Relaxed structures from a DFT study of interstitial O at the Σ5 (210)[001] symmetric tilt grain boundary in L12 Al3Sc

They can include metastable forms and reference structures, such as a clean host or a free molecule. Learned potentials proposed many of the starting structures, and made any amorphous part.

A bicrystal and its third vector (Al126OSc42), relaxed in r2SCAN:
169
Lattice="12.2598 0 -0.0084 0 9.1379 0.0079 -0.0181 0.0229 26.4171" pbc="T T T"
Al 2.041 1.541 0.209
Al 6.131 1.54 0.21
Al 10.214 1.54 0.208
Sc -0.002 8.486 0.872
Sc 4.084 8.484 0.869
Sc 8.172 8.484 0.871
Al 2.043 4.013 1.262
Al 6.129 4.013 1.261
Al 10.215 4.013 1.261
Al -0.002 2.275 1.922
Al 4.086 2.275 1.922
Al 8.171 2.275 1.923
Al 2.041 6.93 2.252
Al 6.127 6.931 2.252
Al 10.216 6.931 2.252
Al 2.041 0.466 2.857
Al 6.129 0.465 2.858
Al 10.214 0.466 2.858
Sc -0.001 5.031 2.965
Sc 4.085 5.031 2.965
Sc 8.171 5.033 2.962
Al -0.002 7.8 3.826
Al 4.085 7.799 3.824
Al 8.171 7.8 3.825
Al 2.041 3.207 3.878
Al 6.129 3.208 3.877
Al 10.214 3.207 3.876
Sc -0.002 1.393 4.738
Sc 4.085 1.394 4.737
Sc 8.17 1.393 4.74
Al 2.041 5.933 4.806
Al 6.127 5.933 4.806
Al 10.214 5.933 4.806
Al 2.041 8.693 5.642
Al 6.127 8.692 5.639
Al 10.215 8.691 5.639
Al -0.002 4.123 5.696
Al 4.084 4.123 5.697
Al 8.17 4.123 5.692
Al 2.041 2.295 6.592
Al 6.127 2.298 6.588
Al 10.214 2.296 6.591
Sc -0.002 6.864 6.596
Sc 4.084 6.864 6.596
Sc 8.169 6.864 6.595
Al 0 0.467 7.49
Al 4.086 0.469 7.489
Al 8.169 0.467 7.493
Al 2.041 5.036 7.546
Al 6.126 5.036 7.546
Al 10.214 5.038 7.547
Sc -0.004 3.2 8.441
Sc 8.174 3.203 8.439
Al 2.042 7.793 8.388
Al 6.126 7.791 8.39
Al 10.214 7.795 8.384
Sc 4.082 3.197 8.451
Al 2.037 1.382 9.305
Al 6.136 1.383 9.295
Al 10.215 1.383 9.303
Al -0.002 5.93 9.367
Al 4.074 5.93 9.366
Al 8.167 5.928 9.361
Sc -0.002 8.695 10.224
Sc 4.091 8.711 10.229
Sc 8.17 8.689 10.23
Al 2.03 4.124 10.328
Al 6.127 4.125 10.32
Al 10.215 4.128 10.326
Al 6.103 6.78 10.937
Al 10.213 6.801 10.944
Al 2.046 6.804 10.961
Al 8.189 2.331 11.246
Al 12.245 2.319 11.244
Al 4.07 2.323 11.254
Al 2.03 0.573 11.926
Al 6.159 0.645 11.897
Al 10.222 0.589 11.914
Sc 4.049 5.148 12.301
Sc 12.244 5.24 12.312
Sc 8.164 5.251 12.32
Al 1.999 3.057 12.98
Al 6.148 3.07 12.964
Al 10.214 3.062 12.985
Al 6.368 7.68 13.315
Al 1.915 7.634 13.423
Al 10.21 7.645 13.408
Sc 8.23 0.789 14.041
Sc 4.064 0.881 13.967
Sc 12.236 0.75 14.057
Al 2 5.161 14.46
Al 6.116 5.151 14.45
Al 10.201 5.172 14.467
O 5.087 8.163 14.549
Al 8.197 6.928 15.143
Al 12.216 6.922 15.146
Al 3.958 6.868 15.184
Al 2.015 2.286 15.467
Al 6.122 2.297 15.456
Al 10.203 2.295 15.475
Al 2.026 8.729 16.078
Al 10.197 8.747 16.073
Al 6.065 8.759 16.063
Sc 4.06 4.175 16.185
Sc 8.15 4.181 16.196
Sc 12.228 4.173 16.196
Al 4.069 1.379 17.025
Al 8.144 1.404 17.031
Al 12.238 1.403 17.038
Al 2.01 5.991 17.109
Al 6.082 6.01 17.097
Al 10.187 6.004 17.097
Sc 8.134 7.814 17.947
Al 2.012 3.274 18.033
Al 6.096 3.274 18.024
Al 10.185 3.276 18.036
Sc 4.036 7.799 18.027
Sc 12.227 7.811 17.961
Al 2.006 0.51 18.873
Al 6.098 0.504 18.875
Al 10.181 0.511 18.861
Al 4.057 5.07 18.931
Al 8.135 5.09 18.921
Al 12.228 5.082 18.922
Sc 4.055 2.331 19.813
Sc 8.139 2.342 19.814
Sc 12.227 2.338 19.809
Al 2.004 6.903 19.832
Al 6.1 6.904 19.823
Al 10.178 6.911 19.817
Al 4.05 8.733 20.732
Al 8.139 8.736 20.714
Al 12.223 8.735 20.711
Al 2.009 4.164 20.777
Al 6.095 4.167 20.774
Al 10.18 4.168 20.772
Al 2.008 1.405 21.61
Al 6.097 1.404 21.606
Al 10.179 1.406 21.606
Sc 4.052 6.005 21.681
Sc 8.139 6.006 21.677
Sc 12.222 6.005 21.67
Al 2.006 7.817 22.545
Al 6.096 7.819 22.54
Al 10.18 7.82 22.536
Al 4.052 3.271 22.589
Al 8.137 3.273 22.587
Al 12.226 3.274 22.581
Sc 12.222 0.505 23.443
Sc 4.052 0.503 23.454
Sc 8.139 0.505 23.455
Al 2.007 5.075 23.558
Al 6.094 5.077 23.557
Al 10.181 5.077 23.558
Al 2.008 2.403 24.163
Al 6.095 2.401 24.163
Al 10.182 2.405 24.163
Al 4.052 6.886 24.496
Al 8.137 6.886 24.494
Al 12.223 6.885 24.485
Al 2.006 8.625 25.158
Al 6.094 8.626 25.159
Al 10.181 8.624 25.157
Sc 4.051 3.952 25.549
Sc 8.138 3.951 25.547
Sc 12.224 3.952 25.542
Al 2.008 6.152 26.206
Al 6.096 6.153 26.206
Al 10.179 6.153 26.206
